Relaxed structures: GaHfP2F

In GaHfP2F, a fraction x of the Hf atoms was replaced by Zr. Every composition used one cell of 10 atoms with 2 of these sites, and the atoms and the lattice relaxed.

GaHfP2F (Amm2), relaxed in PBEsol:
{"group": "Amm2", "cell": {"a": 7.455, "b": 3.802, "c": 6.573}, "sites": [["F", "2a", 0, 0, 0.3332], ["Ga", "2a", 0, 0, 0.6664], ["Hf", "2b", 0.5, 0, 0.3332], ["P", "4c", 0.3109, 0, 0.6669]]}

GaZrP2F (Amm2), relaxed in PBEsol:
{"group": "Amm2", "cell": {"a": 7.448, "b": 3.833, "c": 6.638}, "sites": [["F", "2a", 0, 0, 0.3333], ["Ga", "2a", 0, 0, 0.6668], ["P", "4c", 0.3109, 0, 0.6666], ["Zr", "2b", 0.5, 0, 0.3333]]}
